Relaxed structures: Fm-3m GeTe(100) on F-43m AlP(110)

6 cells of GeTe(100) on 5 of AlP(110), with [01-3] along [1-11]; the film is strained by +2.8% and −3.1% in the plane and +0.2% along its normal. The learned potential PET-MAD placed the film on the substrate, for up to three pairs of terminations. DFT then relaxed up to 6 Å on each side of the interface, with the rest of the substrate held and the rest of the film rigid, and the same atoms of each slab alone.

The strained slab of Fm-3m GeTe(100) alone (48 Ge and 48 Te atoms), relaxed in r2SCAN+rVV10:
96
Lattice="-7.7267 5.4636 0 -3.8633 -10.9272 0 0 0 34.56" pbc="T T F"
Te -3.513 -9.134 6.817
Te -5.444 -5.492 6.817
Te -1.581 -3.671 6.818
Te -7.376 -1.849 6.817
Te -3.513 -0.029 6.817
Te -5.444 3.614 6.818
Ge -6.702 -8.249 7.008
Ge -2.839 -6.427 7.007
Ge -8.635 -4.606 7.009
Ge -4.771 -2.785 7.008
Ge -0.908 -0.964 7.008
Ge -6.703 0.857 7.007
Ge -3.754 -9.138 9.664
Ge -5.687 -5.496 9.664
Ge -1.824 -3.674 9.664
Ge -7.619 -1.854 9.664
Ge -3.755 -0.032 9.664
Ge -5.685 3.61 9.664
Te -6.416 -8.225 9.781
Te -2.555 -6.402 9.781
Te -8.349 -4.581 9.782
Te -4.487 -2.76 9.781
Te -0.623 -0.939 9.781
Te -6.418 0.882 9.781
Te -3.613 -9.133 12.816
Ge -6.511 -8.223 12.816
Ge -2.647 -6.402 12.816
Te -5.545 -5.491 12.816
Ge -8.442 -4.58 12.816
Te -1.681 -3.67 12.816
Ge -4.579 -2.759 12.816
Te -7.477 -1.849 12.816
Ge -0.716 -0.938 12.816
Te -3.613 -0.027 12.816
Ge -6.511 0.883 12.816
Te -5.545 3.615 12.816
Ge -3.613 -9.133 15.793
Te -6.511 -8.223 15.793
Te -2.647 -6.402 15.793
Ge -5.545 -5.491 15.793
Te -8.442 -4.58 15.793
Ge -1.681 -3.67 15.793
Te -4.579 -2.759 15.793
Ge -7.477 -1.849 15.793
Te -0.716 -0.938 15.793
Ge -3.613 -0.027 15.793
Te -6.511 0.883 15.793
Ge -5.545 3.615 15.793
Te -3.613 -9.133 18.77
Ge -6.511 -8.223 18.77
Ge -2.647 -6.402 18.77
Te -5.545 -5.491 18.77
Ge -8.442 -4.58 18.77
Te -1.681 -3.67 18.77
Ge -4.579 -2.759 18.77
Te -7.477 -1.849 18.77
Ge -0.716 -0.938 18.77
Te -3.613 -0.027 18.77
Ge -6.511 0.883 18.77
Te -5.545 3.615 18.77
Ge -3.613 -9.133 21.748
Te -6.511 -8.223 21.748
Te -2.647 -6.402 21.748
Ge -5.545 -5.491 21.748
Te -8.442 -4.58 21.748
Ge -1.681 -3.67 21.748
Te -4.579 -2.759 21.748
Ge -7.477 -1.849 21.748
Te -0.716 -0.938 21.748
Ge -3.613 -0.027 21.748
Te -6.511 0.883 21.748
Ge -5.545 3.615 21.748
Te -3.731 -9.14 24.765
Te -5.663 -5.497 24.765
Te -1.799 -3.676 24.765
Te -7.594 -1.855 24.765
Te -3.731 -0.034 24.765
Te -5.663 3.609 24.765
Ge -6.408 -8.22 24.871
Ge -2.545 -6.399 24.871
Ge -8.34 -4.578 24.871
Ge -4.476 -2.757 24.871
Ge -0.613 -0.936 24.871
Ge -6.408 0.886 24.871
Ge -3.442 -9.11 27.542
Ge -5.373 -5.467 27.542
Ge -1.51 -3.646 27.542
Ge -7.305 -1.825 27.542
Ge -3.442 -0.004 27.542
Ge -5.373 3.639 27.542
Te -6.655 -8.234 27.727
Te -2.792 -6.413 27.727
Te -8.587 -4.592 27.727
Te -4.723 -2.771 27.727
Te -0.86 -0.949 27.727
Te -6.655 0.872 27.727
